Relaxed structures: Co3Ba on amorphous Al2O3

The learned potential PET-MAD made the oxide and the electrode by melting and quenching. DFT then relaxed the atoms toward forces of 0.1 eV/Å.

A periodic stack of oxide and electrode (Al58Ba13Co37O87), relaxed in r2SCAN:
195
Lattice="10.5 0 0 0 10.5 0 0 0 27.4102" pbc="T T T"
Al 1.909 5.731 0.017
O 8.36 1.884 0.281
O 0.251 6.209 0.273
Al 1.007 2.515 0.432
O 8.321 7.839 0.415
O 5.888 6.187 0.457
Al 7.866 9.617 0.546
O 2.765 1.867 0.64
O 8.493 5.335 0.602
Al 4.184 0.742 0.667
O 0.371 0.845 1.233
O 10.142 3.46 1.175
Al 4.585 5.276 1.233
Al 6.992 7.173 1.394
O 1.895 8.748 1.388
O 2.961 5.849 1.54
O 6.408 8.795 1.592
Al 9.941 5.164 1.728
O 8.037 0.064 2.089
O 5.207 0.771 2.115
Al 8.592 1.777 2.056
O 7.264 2.857 2.618
O 5.273 4.509 2.619
Al 0.365 0.504 2.949
O 0.607 5.776 2.938
Al 6.369 9.975 2.893
O 6.894 6.478 3.025
Al 1.694 8.893 3.046
Al 7.16 4.606 3.191
Al 2.305 5.979 3.158
Al 5.829 1.995 3.261
O 8.912 4.929 3.312
O 10.431 9.308 3.42
O 9.808 1.803 3.466
O 2.025 0.108 3.571
O 2.341 7.559 3.981
O 6.61 0.717 4.242
O 2.84 4.647 4.157
O 5.51 8.852 4.182
O 4.58 2.615 4.309
Al 4.661 4.422 4.316
Al 10.109 5.62 4.439
Al 6.106 7.184 4.433
O 6.541 4.264 4.832
O 4.785 6.121 4.987
Al 10.089 2.505 5.129
Al 10.036 8.903 5.12
O 0.292 4.205 5.342
O 10.445 7.149 5.317
Al 1.989 0.328 5.366
O 0.976 1.654 5.689
Al 4.764 9.489 5.733
Al 2.084 4.325 5.772
Al 1.857 7.643 5.764
O 8.634 9.729 5.821
O 3.709 0.452 5.869
Al 7.308 0.768 5.89
O 8.486 2.267 5.875
O 7.094 7.248 5.892
O 1.168 9.306 5.859
Al 4.397 2.12 6.007
Al 7.204 3.475 6.274
O 3.647 8.226 6.328
O 2.338 6.021 6.453
O 6.081 2.097 6.591
O 3.383 3.433 6.551
Al 4.072 6.509 6.581
O 6.23 9.887 6.669
Al 7.569 8.724 6.854
O 7.421 4.651 7.51
Al 6.91 6.298 7.453
O 5.178 6.266 7.872
O 7.586 7.719 8.295
Ba 5.487 4.152 9.681
Ba 5.056 8.361 9.91
Ba 2.244 0.828 10
Ba 9.312 8.008 10.344
Ba 1.168 4.861 10.499
Ba 8.559 1.553 10.809
Co 5.205 1.827 12.012
Co 8.046 4.97 12.11
Co 6.146 6.415 12.254
Co 3.35 3.305 12.414
Co 2.428 9.215 12.354
Co 3.841 5.582 12.485
Co 6.564 8.74 12.582
Co 4.719 10.129 12.664
Co 2.905 1.003 12.801
Co 1.078 2.448 12.765
Co 5.713 4.149 12.807
Co 1.992 6.937 12.788
Co 0.518 0.149 12.9
Co 4.328 7.831 13.042
Co 10.228 5.941 13.057
Co 8.242 7.188 13.068
Co 8.74 9.657 13.075
Co 9.704 3.675 13.213
Co 6.884 0.536 13.26
Co 7.486 2.855 13.288
Co 0.201 8.338 13.314
Co 1.711 4.641 13.796
Co 9.217 1.257 14.167
Co 5.01 1.95 14.271
Co 7.923 5.291 14.451
Co 5.653 6.027 14.525
Co 4.051 4.217 14.614
Co 2.626 2.441 14.736
Co 3.377 6.474 14.774
Co 1.151 6.871 15.044
Co 0.393 2.745 15.126
Co 9.393 7.311 15.121
Co 9.841 9.635 15.156
Co 6.265 3.769 15.264
Co 7.07 1.569 15.392
Co 10.229 5.023 15.352
Ba 2.621 9.83 15.354
Co 8.625 3.289 15.531
Ba 6.594 8.873 15.638
Ba 2.334 4.735 17.209
Ba 9.508 1.404 17.655
Ba 7.879 5.517 17.668
Ba 4.92 2.009 17.824
Ba 0.488 8.124 17.949
O 1.508 6.081 19.603
O 4.277 4.862 19.705
O 9.249 7.084 19.861
O 5.453 1.336 20.324
O 7.428 4.54 20.386
Al 5.797 5.114 20.54
Al 2.917 5.589 20.546
O 6.191 6.897 20.55
Al 0.134 6.347 20.696
Al 7.903 7.556 20.925
O 7.455 9.233 21.021
Al 6.308 0.003 21.208
O 10.147 4.745 21.407
O 3.508 6.955 21.566
Al 5.073 7.748 21.679
Al 5.346 2.364 21.767
Al 8.43 4.702 21.825
O 4.862 9.508 21.887
O 2.2 4.869 22.024
O 0.67 7.298 22.097
O 5.4 4.183 22.15
O 6.699 1.291 22.419
O 8.47 6.561 22.415
Al 0.692 4.4 22.812
O 4.059 1.675 22.875
Al 2.202 6.561 22.941
O 8.405 3.484 23.037
O 5.812 7.018 23.112
Al 3.86 10.3 23.098
Al 5.201 5.347 23.514
O 2.135 0.199 23.562
Al 2.385 1.996 23.648
Al 7.728 2.024 23.622
O 0.827 2.822 23.629
Al 9.885 7.03 23.583
O 0.657 5.772 23.966
O 2.618 8.111 24.012
O 3.592 5.761 24.11
O 10.17 8.838 24.141
O 9.046 1.047 24.384
Al 1.367 9.316 24.404
Al 6.883 7.254 24.602
O 7.237 9.048 24.747
O 4.705 10.419 24.653
Al 4.84 1.668 24.911
O 6.553 2.051 24.946
O 6.292 5.447 24.922
Al 8.822 9.799 24.926
Al 10.155 2.409 24.974
O 3.284 2.54 25.077
Al 3.699 7.172 25.122
O 8.698 6.836 25.159
O 5.279 7.774 25.585
O 9.418 3.728 25.746
Al 5.624 9.483 25.869
O 1.47 9.546 26.186
O 0.597 1.644 26.269
Al 6.01 4.961 26.547
O 2.752 7.081 26.601
O 9.245 9.895 26.675
O 4.916 1.823 26.816
Al 6.788 1.829 26.771
Al 3.369 3.047 26.79
Al 9.194 6.609 26.87
O 6.685 10.489 26.891
Al 0.291 0.077 27.045
O 6.896 3.607 27.037
O 1.855 3.993 27.114
O 4.369 4.471 27.068
O 4.113 9.691 27.212
Al 8.68 3.638 27.287
Al 2.637 8.741 27.288

A periodic stack of oxide and electrode (Al58Ba13Co37O87), relaxed in r2SCAN:
195
Lattice="10.5 0 0 0 10.5 0 0 0 27.4141" pbc="T T T"
Al 5.438 2.538 0.004
O 9.947 0.803 0.076
O 2.105 9.635 0.233
O 7.193 2.614 0.357
O 6.796 7.674 0.439
Al 2.137 7.807 0.661
Al 8.29 1.261 0.834
O 2.421 1.582 0.86
O 4.026 7.958 0.913
Al 0.4 9.867 0.925
O 0.096 3.109 1.322
O 5.081 3.647 1.324
Al 6.826 4.374 1.274
Al 1.328 4.571 1.438
O 2.24 6.22 1.529
O 0.66 8.246 1.733
O 10.3 5.394 2.037
Al 7.1 7.42 2.182
Al 2.527 0.693 2.427
O 6.45 5.803 2.372
O 8.546 0.841 2.465
Al 9.541 3.855 2.513
O 0.783 0.352 2.566
O 7.811 3.844 2.618
Al 4.318 8.351 2.613
Al 10.379 7.015 2.717
Al 4.053 3.464 2.756
O 2.472 4.237 2.881
O 8.672 7.503 3.045
O 6.039 8.666 2.961
Al 2.556 5.992 3.231
O 3.708 1.793 3.315
O 3.281 9.646 3.312
Al 9.91 1.071 3.502
O 3.956 6.929 3.69
O 9.96 2.852 3.912
Al 6.844 4.783 3.964
O 1.113 6.631 4.015
O 4.971 4.189 4.094
O 8.973 5.394 4.624
Al 6.268 9.415 4.6
O 6.077 0.65 4.788
Al 4.432 1.341 4.881
O 6.641 6.373 4.925
Al 8.349 7.063 4.854
O 9.785 0.374 5.121
O 7.408 3.499 5.165
Al 9.169 3.773 5.231
Al 4.953 6.819 5.238
Al 3.166 9.298 5.206
O 7.707 8.794 5.298
O 4.858 8.622 5.412
O 3.26 0.451 5.808
Al 4.191 4.028 5.781
Al 0.943 6.965 5.769
O 9.822 7.719 5.759
Al 6.789 2.029 5.86
O 2.062 8.289 6.035
Al 9.231 9.398 5.962
O 5.08 2.511 6.086
O 2.628 3.264 6.178
O 4.29 5.66 6.34
O 10.038 3.215 6.62
Al 9.806 1.275 6.828
O 1.008 5.612 6.849
O 7.99 1.548 6.951
Al 2.717 1.647 7.247
Al 1.168 3.862 7.162
O 1.019 1.204 7.285
O 9.461 10.046 7.537
Ba 1.241 9.392 8.589
Ba 9.243 5.244 8.964
Ba 3.428 5.48 9.15
Ba 7.418 0.317 9.254
Co 1.495 2.648 9.441
Co 3.714 1.759 9.502
Co 6.265 3.86 10.703
Co 3.824 10.443 10.762
Co 4.695 8.251 11.127
Co 1.506 0.734 11.172
Co 6.99 7.972 11.172
Co 1.022 6.939 11.324
Co 2.825 2.74 11.415
Co 0.342 3.123 11.397
Co 5.144 2.029 11.517
Co 8.421 3.27 11.494
Co 5.583 6.027 11.524
Co 9.237 7.516 11.514
Co 2.375 8.73 11.491
Co 7.828 5.644 11.696
Co 9.643 1.077 11.76
Co 0.085 9.358 11.786
Co 10.061 5.263 12.044
Co 5.814 10.122 11.986
Co 1.897 4.872 12.18
Co 3.405 6.658 12.18
Co 8.176 9.749 12.167
Co 4.221 4.345 12.392
Co 7.299 1.502 12.641
Co 3.522 0.932 12.917
Co 6.471 4.077 13.004
Co 0.978 1.697 13.265
Co 3.903 9.123 13.262
Co 1.735 10.029 13.326
Co 9.27 2.461 13.671
Co 2.677 3.144 13.747
Co 8.602 4.57 13.822
Co 0.531 4.032 13.861
Co 4.95 2.507 13.972
Co 5.775 0.396 14.092
Ba 6.756 7.452 14.091
Ba 0.657 7.239 14.325
Co 7.167 2.685 14.743
Ba 9.063 0.043 15.3
Ba 4.054 5.202 15.373
Ba 3.073 0.588 16.033
Ba 9.932 3.897 16.793
Ba 6.14 2.62 18.545
Ba 6.246 8.116 18.56
Al 2.531 1.028 19.499
O 4.405 1.159 19.884
Al 9.357 2.199 19.967
O 7.046 10.388 19.969
O 1.773 10.052 20.084
O 7.94 7.914 20.455
O 4.725 8.939 20.594
O 9.655 0.57 20.723
Al 5.457 10.48 20.664
O 10.383 3.377 20.79
Al 8.397 9.683 20.949
O 5.018 3.615 21.017
O 2.445 1.962 21.121
Al 0.604 10.157 21.304
Ba 0.288 6.185 21.362
Al 4.194 2.151 21.541
O 5.453 6.62 21.493
Al 7.255 6.896 21.659
Al 1.24 3.012 21.781
O 9.958 8.863 21.836
Al 5.6 4.909 21.944
Al 4.258 7.919 21.894
O 7.386 5.119 21.979
O 2.098 4.51 22.141
O 5.441 0.923 22.187
O 2.551 7.665 22.246
O 7.83 10.016 22.689
O 7.814 2.458 22.825
O 1.36 10.263 23.002
Al 6.998 0.997 23.104
Al 8.19 4.078 23.202
O 7.812 7.523 23.179
O 3.842 2.642 23.338
Al 3.208 4.309 23.445
O 5.077 8.551 23.449
O 0.784 2.43 23.458
O 9.794 4.721 23.513
Al 1.637 8.534 23.472
Al 9.114 8.921 23.518
O 4.841 5.041 23.609
O 0.085 7.908 24.143
Al 0.762 0.863 24.293
Al 6.597 8.075 24.331
Al 0.473 3.87 24.455
O 9.723 10.495 24.601
Al 4.68 1.87 24.655
Al 4.055 9.296 24.707
O 6.223 0.891 24.764
O 7.396 4.38 24.808
O 2.089 4.666 24.779
O 2.573 8.547 24.901
O 3.693 0.47 25.141
Al 5.665 4.96 25.25
O 7.988 8.696 25.343
O 6.35 6.702 25.471
O 5.039 3.237 25.807
O 1.464 1.381 25.882
Al 0.139 7.475 25.865
O 10.096 3.461 25.978
Al 8.691 4.565 26.04
O 9.337 6.28 26.041
O 5.274 8.933 25.981
Al 9.057 10.044 26.181
Al 6.06 10.494 26.346
Al 2.578 5.355 26.36
O 4.308 5.835 26.403
Al 7.797 6.996 26.546
O 1.599 6.838 26.614
Al 2.86 0.594 26.835
O 10.102 8.823 26.91
Al 5.139 7.382 27.001
O 7.604 0.048 27.122
Al 0.77 2.416 27.235
O 4.854 0.889 27.311
O 1.931 4.028 27.302
O 7.546 5.184 27.288

A periodic stack of oxide and electrode (Al58Ba13Co37O87), relaxed in r2SCAN:
195
Lattice="10.5 0 0 0 10.5 0 0 0 27.5619" pbc="T T T"
O 8.481 8.17 0.285
O 0.896 0.802 0.529
O 6.344 10.347 0.451
O 8.417 1.837 0.686
O 5.854 7.215 0.661
Al 6.644 5.676 0.876
Al 6.808 8.653 0.899
Al 9.587 6.972 1.014
Al 2.545 1.079 1.285
Al 9.959 1.443 1.363
Al 3.614 5.849 1.424
O 5.13 4.77 1.507
Al 2.103 8.509 1.637
Al 7.275 0.699 1.854
O 8.136 6.164 1.889
O 0.615 7.483 1.919
O 3.21 2.478 2.122
O 6.145 1.94 2.354
Al 4.938 3.146 2.424
O 3.332 7.414 2.423
O 2.415 10.14 2.388
O 2.359 4.995 2.463
O 9.045 0.415 2.58
O 6.997 9.343 2.566
O 0.198 2.348 2.757
Al 1.201 6.184 3.115
O 10.188 5.334 3.326
Al 2.53 3.354 3.535
Al 8.49 5.797 3.551
Al 10.085 0.901 3.885
Al 10.095 3.619 4.023
O 4.265 3.806 3.978
Al 2.365 10.441 4.138
Al 6.923 8.672 4.163
Al 3.638 7.485 4.275
O 8.271 4.215 4.355
O 1.756 7.058 4.543
O 8.127 7.245 4.52
O 5.506 7.664 4.484
O 2.76 1.589 4.565
O 1.273 3.896 4.73
O 0.648 10.214 4.699
O 3.36 9.208 4.873
O 9.748 2.126 5.04
O 6.903 9.964 5.49
Al 4.472 4.443 5.6
O 3.927 6.166 5.572
O 5.43 2.127 5.932
Al 3.723 1.821 6.049
Al 7.664 4.154 6.052
Al 5.513 6.852 6.131
O 6.06 5.015 6.191
Al 8.579 6.96 6.272
Al 1.224 7.074 6.264
O 10.061 7.877 6.339
Al 6.768 1.158 6.412
Al 0.245 9.537 6.366
Al 1.531 4.039 6.509
O 3.264 3.501 6.555
Al 3.37 9.343 6.684
Al 9.718 1.957 6.795
O 7.952 2.497 6.801
O 8.677 5.333 6.828
O 1.759 8.688 6.927
O 7.068 7.564 6.973
O 3.446 0.499 7.141
O 1.365 5.631 7.137
O 4.776 8.366 7.076
Al 6.357 9.184 7.057
O 9.843 0.253 7.192
O 0.5 2.94 7.394
O 6.569 0.178 7.919
Ba 4.598 1.263 9.623
Ba 7.012 5.18 9.633
Ba 8.639 10.269 9.697
Ba 0.978 3.55 9.976
Ba 0.377 7.046 11.236
Co 9.166 1.947 11.808
Co 5.182 3.283 11.988
Co 6.759 1.372 12.192
Co 7.526 3.578 12.189
Co 3.676 5.143 12.306
Co 8.111 5.895 12.403
Co 8.228 8.193 12.441
Ba 5.176 8.384 12.378
Co 2.932 2.867 12.473
Co 9.734 4.227 12.642
Ba 1.665 10.116 12.788
Co 8.546 10.469 12.94
Co 0.646 2.381 12.964
Co 5.959 5.222 13.073
Co 4.629 1.379 13.326
Co 1.492 4.533 13.44
Co 2.288 6.661 13.511
Co 8.728 2.199 14.099
Co 6.313 3.075 14.244
Co 4.163 3.908 14.319
Co 10.061 5.978 14.255
Co 9.489 8.473 14.271
Co 6.737 0.802 14.484
Co 7.64 6.801 14.506
Co 8.143 4.486 14.599
Co 4.182 6.222 14.596
Co 2.345 2.5 14.794
Co 7.195 9.08 14.828
Co 10.387 3.699 15.043
Co 0.956 7.662 14.999
Co 0.344 1.395 15.083
Co 4.899 9.997 15.118
Co 3.173 8.411 15.31
Co 9.015 10.484 15.257
Co 6.101 5.236 15.488
Co 2.721 0.331 15.626
Co 4.537 1.885 15.616
Co 5.576 7.622 15.664
Co 0.734 9.717 15.839
Ba 2.093 5.371 16.623
Ba 7.642 2.089 17.112
Ba 8.889 7.469 17.388
Ba 0.874 1.643 18.044
Ba 4.517 9.695 18.157
Ba 5.298 5.125 18.856
O 9.038 1.26 19.385
Al 8.424 10.069 19.833
O 6.692 3.081 20.305
Al 8.131 2.1 20.618
O 9.618 6.318 20.574
O 2.506 9.313 20.576
O 10.052 9.343 20.56
O 6.863 5.834 20.802
O 3.447 6.242 20.833
O 4.739 0.975 20.965
O 5.242 8.535 21.029
O 1.291 1.476 21.062
O 7.454 0.532 21.221
Al 8.477 5.147 21.18
Al 3.458 7.986 21.231
Al 1.034 10.075 21.159
O 3.692 3.324 21.295
O 9.242 3.374 21.278
Al 3.077 1.569 21.405
Al 5.399 2.621 21.355
Al 9.603 7.828 21.473
Al 6.555 7.385 21.571
Al 5.914 10.194 21.58
Al 0.377 2.923 21.945
Al 2.969 4.899 21.891
O 7.978 8.281 21.886
O 1.175 4.57 22.25
O 0.244 7.369 22.896
O 0.93 9.88 22.894
O 8.673 5.462 22.962
O 3.103 7.835 22.972
O 3.074 1.109 23.134
O 5.586 2.531 23.11
Al 10.476 5.652 23.231
O 6.03 7.056 23.276
O 5.507 10.158 23.275
O 3.912 5.133 23.463
O 0.446 2.261 23.59
Al 4.327 6.846 23.84
Al 1.519 8.338 23.826
Al 1.553 0.652 23.974
Al 4.67 1.173 24.018
Al 7.366 6.087 24.093
Al 5.066 3.878 24.213
O 6.377 4.834 24.722
Al 5.656 9.245 24.831
O 0.127 4.982 24.877
O 4.027 2.696 25.028
O 2.064 9.617 25.032
Al 0.346 3.095 25.22
O 1.817 7.028 25.217
O 4.471 7.883 25.303
O 8.483 6.655 25.38
O 4.881 0.184 25.52
O 7.192 9.01 25.462
O 1.39 1.422 25.652
O 9.261 3.301 26.033
Al 8.666 8.412 26.047
O 10.122 9.347 26.051
Al 2.818 2.428 26.233
Al 9.107 5.162 26.205
O 1.739 3.828 26.315
Al 1.397 5.63 26.324
Al 2.978 7.853 26.304
Al 1.088 10.137 26.52
O 6.264 2.345 26.613
Al 5.372 0.951 27.011
Al 7.79 2.945 27.022
O 7.676 4.729 27.332
O 10.335 5.924 27.308
O 3.598 1.36 27.445
O 2.852 6.301 27.399
O 2.254 8.984 27.505

A periodic stack of oxide and electrode (Al58Ba13Co37O87), relaxed in r2SCAN:
195
Lattice="10.5 0 0 0 10.5 0 0 0 26.4051" pbc="T T T"
Al 4.664 5.208 0.262
Al 7.434 7.139 0.346
O 5.188 3.437 0.436
O 8.009 2.73 0.471
O 5.671 6.603 0.451
O 4.34 0.826 0.865
O 3.421 8.522 0.928
O 3.047 5.452 0.991
Al 2.7 10.295 1.074
Al 0.519 2.282 1.166
O 0.594 6.602 1.224
O 6.716 8.682 1.212
O 1.179 3.879 1.261
Al 6.685 3.211 1.49
Al 8.295 0.936 1.571
Al 1.973 7.731 1.609
Al 5.072 8.054 1.622
O 1.978 1.37 1.736
O 8.303 6.931 1.982
O 1.284 9.334 2.053
O 6.722 1.525 2.306
O 9.759 1.756 2.291
Al 1.863 5.156 2.393
O 8.898 9.873 2.352
Al 5.149 0.759 2.465
O 6.598 4.562 2.503
Al 9.894 6.398 2.543
Al 7.789 8.532 2.621
O 4.844 9.586 2.758
Al 2.6 2.32 3.109
O 2.347 6.962 3.182
O 5.34 7.151 3.17
Al 10.393 9.348 3.197
O 2.943 4.055 3.342
O 0.327 5.187 3.498
O 4.145 1.654 3.627
Al 6.287 5.744 3.722
O 9.888 7.734 3.74
Al 10.077 1.461 4
O 1.244 2.03 4.189
O 7.208 8.586 4.237
Al 5.472 8.888 4.249
O 10.258 10.325 4.636
O 8.682 2.108 4.86
Al 3.669 4.45 4.934
Al 2.679 7.398 4.917
O 5.333 4.956 5.043
O 7.628 6.003 4.962
O 5.779 0.098 5.101
Al 0.69 5.188 5.282
Al 8.957 7.255 5.29
O 4.151 8.386 5.353
Al 4.481 1.52 5.47
O 2.474 5.688 5.488
Al 7.18 1.213 5.574
Al 1.713 2.062 5.918
O 3.291 3.009 5.865
O 2.991 0.62 6.082
O 5.941 2.34 6.111
O 0.582 3.65 6.126
O 10.115 6.211 6.109
O 1.77 8.382 6.107
Al 6.881 4.957 6.343
Al 9.509 2.748 6.37
O 8.855 8.582 6.364
Al 9.718 10.131 6.576
O 0.183 1.363 6.689
Al 3.207 9.418 6.68
O 8.154 0.595 6.905
O 8.291 3.849 6.963
Ba 6.545 8.707 7.305
Al 1.317 8.3 8.019
O 0.058 9.563 8.077
Ba 3.445 5.214 8.545
Ba 6.738 2.393 8.672
Ba 9.642 5.509 8.749
Co 3.41 8.873 9.108
Ba 1.399 1.07 9.198
Co 5.235 9.977 10.055
Co 4.057 1.361 10.569
Ba 9.121 9.482 10.553
Co 2.089 7.559 10.661
Ba 6.153 7.047 11.109
Co 2.808 3.225 11.339
Co 6.274 1.103 11.437
Co 0.156 3.051 11.445
Co 5.168 3.292 11.442
Co 1.271 5.161 11.447
Co 3.243 9.642 11.351
Co 8.197 2.501 11.804
Co 3.571 5.474 11.795
Co 1.982 1.128 12.285
Co 5.381 9.721 12.44
Co 1.203 9.358 12.49
Co 0.552 7.145 12.554
Co 10.075 1.179 12.74
Co 3.178 7.684 12.817
Co 4.327 1.389 12.857
Co 6.152 4.772 12.892
Co 7.778 0.558 13.181
Co 1.54 3.188 13.386
Co 6.455 2.513 13.503
Co 3.965 3.741 13.546
Co 8.869 7.411 13.516
Co 2.132 5.5 13.589
Co 9.63 9.521 13.673
Co 3.24 9.935 13.771
Ba 9.261 4.385 14.003
Co 4.387 6.06 14.191
Co 6.737 6.6 14.192
Co 7.299 8.99 14.231
Co 5.023 8.323 14.331
Co 1.006 0.337 14.405
Co 5.792 0.248 14.493
Co 2.82 1.692 14.625
Co 5.814 4.332 15.08
Co 4.919 2.216 15.289
Ba 1.015 7.756 15.558
Ba 8.423 0.973 16.453
Ba 2.853 4.114 16.664
Ba 3.797 10.216 16.981
Ba 6.819 6.919 17.18
O 9.144 6.303 18.442
O 10.192 0.846 18.985
O 2.599 0.76 19.176
Al 9.925 7.553 19.44
O 7.599 2.084 19.464
O 0.953 8.598 19.455
Al 1.037 10.432 19.548
Al 8.781 5.035 19.605
O 9.926 3.669 19.832
Al 9.252 1.943 19.918
O 7.058 4.737 19.874
O 4.679 3.182 20
Al 3.269 2.043 20.139
O 8.703 8.536 20.132
Al 6.441 3.089 20.254
O 0.568 6.236 20.284
O 2.321 3.55 20.435
O 5.99 7.547 20.351
Al 0.838 4.443 20.622
Al 1.858 7.493 20.745
O 3.137 6.148 20.879
O 3.325 8.603 20.963
Al 3.867 4.502 21.066
Al 7.26 8.706 21.069
O 8.734 5.887 21.217
Al 6.933 6.13 21.209
O 1.268 0.148 21.346
Al 4.508 7.242 21.423
O 6.796 10.234 21.633
O 3.785 1.183 21.664
O 9.234 1.437 21.682
O 5.373 5.424 21.691
Al 2.949 10.118 21.758
O 6.379 2.436 22.026
Al 7.555 1.089 22.328
O 0.473 4.687 22.31
Al 10.157 6.323 22.256
O 0.873 7.718 22.338
Al 0.198 0.913 22.541
O 7.2 7.548 22.461
Al 4.746 2.201 22.8
O 4 3.796 22.76
O 4.623 7.133 23.271
O 2.881 9.519 23.41
O 0.856 2.272 23.512
Al 4.783 5.299 23.598
Al 0.12 3.882 23.838
Al 1.211 8.746 23.838
O 9.497 6.095 23.863
O 0.422 10.36 23.93
Al 6.258 7.612 23.969
O 7.821 0.844 24.067
O 6.493 5.585 24.253
O 4.576 1.409 24.419
O 8.91 3.496 24.37
Al 8.172 5.146 24.605
O 5.562 9.384 24.634
Al 3.98 10.152 24.642
Al 1.314 1.254 24.984
O 3.852 4.983 25.11
O 0.833 4.864 25.156
O 0.851 7.794 25.214
O 7.558 8.113 25.173
Al 7.249 9.893 25.157
Al 8.626 1.908 25.42
Al 10.39 6.392 25.556
O 2.501 0.03 25.69
O 2.523 2.644 25.703
O 10.425 1.73 26
Al 4.186 2.145 26.057
Al 2.232 4.385 26.097
O 8.673 5.906 26.14
O 8.1 0.31 26.361

A periodic stack of oxide and electrode (Al58Ba13Co37O87), relaxed in r2SCAN:
195
Lattice="10.5 0 0 0 10.5 0 0 0 25.484" pbc="T T T"
O 7.282 8.607 0.168
Al 9.575 3.616 0.484
O 1.681 6.195 0.546
Al 0.014 6.615 0.731
O 6.658 5.838 0.751
O 0.9 3.499 1.121
O 3.982 1.967 1.173
O 8.824 2.172 1.343
O 3.836 4.83 1.251
O 6.243 3.341 1.358
O 9.588 5.221 1.398
Al 4.645 0.156 1.536
O 6.431 0.466 1.515
O 2.17 9.845 1.482
Al 9.685 0.612 1.641
Al 7.001 9.244 1.84
Al 7.171 1.982 1.953
Al 4.602 3.399 2.028
Al 2.545 5.799 2.011
O 0.026 7.914 2.003
O 5.219 8.904 2.023
O 0.61 1.286 2.348
O 8.707 9.83 2.429
Al 6.706 6.102 2.495
Al 1.546 8.605 2.561
O 2.821 7.426 2.743
O 7.514 7.681 2.733
Al 1.065 3.113 2.842
Al 2.142 0.619 3.006
Al 9.294 4.952 3.125
O 3.939 0.362 3.206
Al 9.161 8.148 3.246
O 7.575 4.782 3.314
Al 4.47 7.896 3.252
O 1.835 4.922 3.389
O 5.198 6.29 3.398
O 7.18 2.021 3.694
O 5.037 3.642 3.72
O 2.253 2.243 3.805
O 10.082 3.52 3.757
O 9.601 6.435 3.891
O 1.337 9.742 3.931
Al 6.84 3.633 4.489
Al 4.57 5.008 4.803
O 4.514 8.807 4.763
Al 4.577 0.099 4.856
O 9.488 0.838 4.995
O 9.612 8.566 4.985
Al 7.68 1.166 5.248
Al 2.036 5.407 5.193
Al 9.855 2.58 5.279
Al 0.134 9.976 5.308
O 3.518 6.416 5.36
O 6.155 0.384 5.559
Al 2.45 2.447 5.569
O 3.15 4.061 5.639
Al 9.753 6.842 5.585
O 8.148 2.951 5.722
O 6.11 4.824 5.664
O 3.308 0.883 5.882
O 0.797 6.208 6.095
O 0.814 2.685 6.179
Al 4.246 7.794 6.2
O 8.512 6.29 6.632
Al 6.816 5.965 6.843
O 0.949 9.968 6.839
O 5.75 7.337 6.959
O 3.409 8.799 7.311
Al 2.658 10.429 7.373
Ba 6.465 9.625 8.153
Ba 1.209 7.604 8.563
Ba 8.872 4.235 8.689
Ba 10.482 0.716 9.22
Ba 5.336 5.998 10.022
Ba 4.152 0.697 11.087
Co 8.492 6.745 11.224
Ba 2.488 4.165 11.285
Co 6.717 8.291 11.312
Co 7.657 2.158 11.524
Co 2.883 8.043 11.548
Co 9.934 2.962 11.589
Co 9.297 8.92 11.607
Co 7.366 10.378 11.6
Co 7.972 4.482 11.837
Co 10.187 5.226 11.772
Co 0.642 7.303 11.784
Co 1.069 9.61 12.064
Co 9.584 0.708 12.155
Co 5.848 3.697 12.173
Co 1.179 1.407 12.568
Co 5.107 7.718 12.86
Co 7.019 6.219 13.089
Co 2.933 6.647 13.32
Co 9.425 7.2 13.44
Co 3.389 9.261 13.43
Co 6.151 1.755 13.473
Co 7.54 8.541 13.518
Co 4.823 5.394 13.636
Co 5.71 9.929 13.645
Co 8.554 2.675 13.69
Co 0.354 3.471 13.681
Co 8.001 0.357 13.752
Co 0.758 5.841 13.93
Co 4.386 3.1 14.05
Co 8.982 4.987 13.974
Co 1.248 8.155 14.046
Co 9.872 9.523 14.035
Co 6.756 4.152 14.324
Co 2.582 4.529 14.345
Co 4.022 0.787 14.494
Co 1.702 10.45 14.455
Co 10.266 1.309 14.624
Co 2.14 2.243 14.613
Ba 4.123 7.939 16.103
Ba 8.126 7.033 16.31
Ba 7.148 1.226 16.38
Ba 0.227 4.062 16.799
Ba 4.336 3.722 17.15
Ba 0.775 9.82 17.624
Al 7.779 4.204 18.448
O 4.14 6.373 18.353
O 3.37 9.279 18.608
O 6.574 7.53 18.714
O 2.371 4.48 18.777
Al 4.605 0.066 18.979
O 6.179 4.596 19.02
Al 2.543 6.226 19.041
O 1.128 7.269 18.971
O 6.513 10.322 18.998
O 7.914 2.497 19.143
O 9.162 8.628 19.13
Al 5.632 6.207 19.315
O 10.437 3.463 19.462
Al 7.447 8.82 19.456
O 0.153 0.882 19.772
Al 6.758 1.391 19.943
Al 10.132 7.391 19.947
Al 1.585 3.52 19.974
O 9.287 5.894 20.107
Al 9.402 2.085 20.177
Al 3.142 8.701 20.269
O 3.075 6.913 20.715
O 2.376 2.121 20.817
O 4.439 9.876 20.763
O 8.169 0.806 20.921
Al 1.257 0.71 21.063
Al 10.048 4.728 21.137
O 1.834 9.509 21.139
O 5.771 6.2 21.246
O 7.234 8.726 21.242
O 5.691 1.932 21.288
O 1.386 4.749 21.287
Al 3.987 2.363 21.582
O 9.613 3.075 21.677
O 4.099 4.157 21.769
Al 2.853 5.515 21.841
O 10.415 7.69 21.836
Al 6.209 7.641 22.151
Al 7.948 10.127 22.196
Al 5.753 4.73 22.322
O 7.131 3.677 22.49
Al 4.807 10.251 22.456
O 0.398 0.357 22.61
Al 0.784 9.077 22.557
O 9.455 5.309 22.789
O 4.744 8.469 22.869
O 6.436 0.122 22.978
O 3.857 1.209 22.966
Al 6.753 1.935 23.01
Al 9.157 7.018 23.101
Al 8.843 3.604 23.223
O 8.977 9.144 23.239
O 8.478 1.608 23.505
O 2.96 6.141 23.46
O 7.232 7.055 23.478
Al 3.483 7.778 23.936
Al 10.148 1.159 24.045
O 2.04 8.893 23.972
O 5.408 5.011 24.097
O 5.816 2.47 24.436
O 10.413 3.004 24.373
O 3.111 3.473 24.55
O 1.504 1.163 24.849
Al 4.186 1.859 24.753
O 9.714 7.384 24.839
O 8.219 4.019 24.889
Al 3.759 5.247 24.897
Al 8.867 8.982 24.978
Al 1.563 2.896 25.107
Al 6.319 7.133 25.098
O 4.076 0.007 25.242
O 4.5 7.14 25.2
Al 2.33 10.184 25.242
Al 6.518 4.115 25.252
O 9.747 10.456 25.439
